Relaxed structures: CsKLi2ZrSe4

A uniaxial stress strained CsKLi2ZrSe4 along [100]. Positive strain is tensile. Indices refer to the conventional cell of the ordered crystal (P2). The atoms and the rest of the lattice relaxed, so that the only stress is the imposed one.

CsKLi2ZrSe4 (P2), -1% uniaxial strain along [100], relaxed in r2SCAN:
{"group": "P2", "cell": {"a": 6.275, "b": 6.316, "c": 7.543, "beta": 111.74}, "sites": [["Cs", "1b", 0, 0.2718, 0.5], ["K", "1d", 0.5, 0.7627, 0.5], ["Li", "1a", 0, 0.9931, 0], ["Li", "1c", 0.5, 0.4958, 0], ["Se", "2e", 0.1764, 0.7615, 0.7975], ["Se", "2e", 0.3549, 0.229, 0.2008], ["Zr", "1c", 0.5, 0.9955, 0]]}

CsKLi2ZrSe4 (P2), -1% uniaxial strain along [100], relaxed in PBEsol:
{"group": "P2", "cell": {"a": 6.197, "b": 6.24, "c": 7.408, "beta": 112.18}, "sites": [["Cs", "1b", 0, 0.2701, 0.5], ["K", "1d", 0.5, 0.7601, 0.5], ["Li", "1a", 0, 0.9943, 0], ["Li", "1c", 0.5, 0.4962, 0], ["Se", "2e", 0.1714, 0.7604, 0.7942], ["Se", "2e", 0.3562, 0.2313, 0.2046], ["Zr", "1c", 0.5, 0.9959, 0]]}

CsKLi2ZrSe4 (P2), -2% uniaxial strain along [100], relaxed in r2SCAN:
{"group": "P2", "cell": {"a": 6.211, "b": 6.327, "c": 7.565, "beta": 111.76}, "sites": [["Cs", "1b", 0, 0.2721, 0.5], ["K", "1d", 0.5, 0.7651, 0.5], ["Li", "1a", 0, 0.9927, 0], ["Li", "1c", 0.5, 0.4954, 0], ["Se", "2e", 0.1739, 0.7612, 0.7971], ["Se", "2e", 0.3547, 0.2286, 0.2005], ["Zr", "1c", 0.5, 0.9949, 0]]}

CsKLi2ZrSe4 (P2), -2% uniaxial strain along [100], relaxed in PBEsol:
{"group": "P2", "cell": {"a": 6.135, "b": 6.25, "c": 7.43, "beta": 112.17}, "sites": [["Cs", "1b", 0, 0.2704, 0.5], ["K", "1d", 0.5, 0.7625, 0.5], ["Li", "1a", 0, 0.9937, 0], ["Li", "1c", 0.5, 0.4959, 0], ["Se", "2e", 0.169, 0.7601, 0.7938], ["Se", "2e", 0.3557, 0.231, 0.2041], ["Zr", "1c", 0.5, 0.9954, 0]]}

CsKLi2ZrSe4 (P2), -3% uniaxial strain along [100], relaxed in r2SCAN:
{"group": "P2", "cell": {"a": 6.148, "b": 6.339, "c": 7.588, "beta": 111.77}, "sites": [["Cs", "1b", 0, 0.2725, 0.5], ["K", "1d", 0.5, 0.7678, 0.5], ["Li", "1a", 0, 0.992, 0], ["Li", "1c", 0.5, 0.495, 0], ["Se", "2e", 0.1715, 0.7609, 0.7967], ["Se", "2e", 0.3542, 0.2282, 0.2], ["Zr", "1c", 0.5, 0.9944, 0]]}

CsKLi2ZrSe4 (P2), -3% uniaxial strain along [100], relaxed in PBEsol:
{"group": "P2", "cell": {"a": 6.072, "b": 6.262, "c": 7.452, "beta": 112.15}, "sites": [["Cs", "1b", 0, 0.2707, 0.5], ["K", "1d", 0.5, 0.7652, 0.5], ["Li", "1a", 0, 0.9929, 0], ["Li", "1c", 0.5, 0.4955, 0], ["Se", "2e", 0.1667, 0.7598, 0.7933], ["Se", "2e", 0.3551, 0.2306, 0.2036], ["Zr", "1c", 0.5, 0.9949, 0]]}

CsKLi2ZrSe4 (P2), -3% uniaxial strain along [100], other dimensions held, relaxed in r2SCAN:
{"group": "P2", "cell": {"a": 6.148, "b": 6.305, "c": 7.489, "beta": 111.1}, "sites": [["Cs", "1b", 0, 0.2717, 0.5], ["K", "1d", 0.5, 0.7601, 0.5], ["Li", "1a", 0, 0.9949, 0], ["Li", "1c", 0.5, 0.4957, 0], ["Se", "2e", 0.1733, 0.7607, 0.7969], ["Se", "2e", 0.3531, 0.2306, 0.2022], ["Zr", "1c", 0.5, 0.995, 0]]}

CsKLi2ZrSe4 (P2), -3% uniaxial strain along [100], other dimensions held, relaxed in PBEsol:
{"group": "P2", "cell": {"a": 6.072, "b": 6.23, "c": 7.355, "beta": 111.57}, "sites": [["Cs", "1b", 0, 0.27, 0.5], ["K", "1d", 0.5, 0.7577, 0.5], ["Li", "1a", 0, 0.9963, 0], ["Li", "1c", 0.5, 0.4961, 0], ["Se", "2e", 0.168, 0.7594, 0.7937], ["Se", "2e", 0.3545, 0.2328, 0.206], ["Zr", "1c", 0.5, 0.9954, 0]]}
